Relaxed crystal structures

UB12 (Fm-3m), relaxed in PBE:
{"group": "Fm-3m", "cell": {"a": 7.447}, "sites": [["U", "4a", 0, 0, 0], ["B", "48i", 0.5, 0.1697, 0.1697]]}

UB6 (Pm-3m), relaxed in PBE:
{"group": "Pm-3m", "cell": {"a": 4.066}, "sites": [["U", "1a", 0, 0, 0], ["B", "6f", 0.1972, 0.5, 0.5]]}

UB8 (R-3m), relaxed in PBE:
{"group": "R-3m", "cell": {"a": 5.37, "c": 8.608}, "sites": [["U", "3a", 0, 0, 0], ["B", "6c", 0, 0, 0.2955], ["B", "18h", 0.154, -0.154, 0.4346]]}

U3B16 (Amm2), relaxed in PBE:
{"group": "Amm2", "cell": {"a": 3.964, "b": 9.764, "c": 10.022}, "sites": [["U", "2a", 0, 0, 0.69], ["U", "4d", 0, 0.1929, 0.0004], ["B", "8f", 0.2017, 0.2634, 0.7537], ["B", "2b", 0.5, 0, 0.0759], ["B", "2b", 0.5, 0, 0.9079], ["B", "4e", 0.5, 0.4112, 0.0085], ["B", "4e", 0.5, 0.3274, 0.8617], ["B", "4e", 0.5, 0.1469, 0.8194], ["B", "4e", 0.5, 0.1839, 0.6461], ["B", "4e", 0.5, 0.3657, 0.6794]]}

UB4 (Pmmm), relaxed in PBE:
{"group": "Pmmm", "cell": {"a": 4.772, "b": 5.333, "c": 4.005}, "sites": [["U", "1b", 0.5, 0, 0], ["U", "1e", 0, 0.5, 0], ["B", "2q", 0, 0, 0.2008], ["B", "4z", 0.1921, 0.1761, 0.5], ["B", "2p", 0.5, 0.3418, 0.5]]}

UB9 (R-3m), relaxed in PBE:
{"group": "R-3m", "cell": {"a": 5.297, "c": 20.978}, "sites": [["U", "6c", 0, 0, 0.233], ["B", "18f", 0.3399, 0, 0], ["B", "18h", 0.1111, -0.1111, 0.069], ["B", "18h", 0.2214, -0.2214, 0.1325]]}

UB12 (P-3m1), relaxed in PBE:
{"group": "P-3m1", "cell": {"a": 5.274, "c": 4.295}, "sites": [["U", "1a", 0, 0, 0], ["B", "6h", 0.334, 0, 0.5], ["B", "6i", 0.445, -0.445, 0.1561]]}

U4B15 (Amm2), relaxed in PBE:
{"group": "Amm2", "cell": {"a": 3.988, "b": 9.466, "c": 10.153}, "sites": [["U", "2a", 0, 0, 0.69], ["U", "2a", 0, 0, 0.3467], ["U", "4d", 0, 0.1845, -0.0046], ["B", "8f", 0.2016, 0.2672, 0.7482], ["B", "2b", 0.5, 0, 0.8974], ["B", "4e", 0.5, 0.4078, 0.0107], ["B", "4e", 0.5, 0.324, 0.865], ["B", "4e", 0.5, 0.1487, 0.8138], ["B", "4e", 0.5, 0.1986, 0.6414], ["B", "4e", 0.5, 0.4045, 0.6971]]}
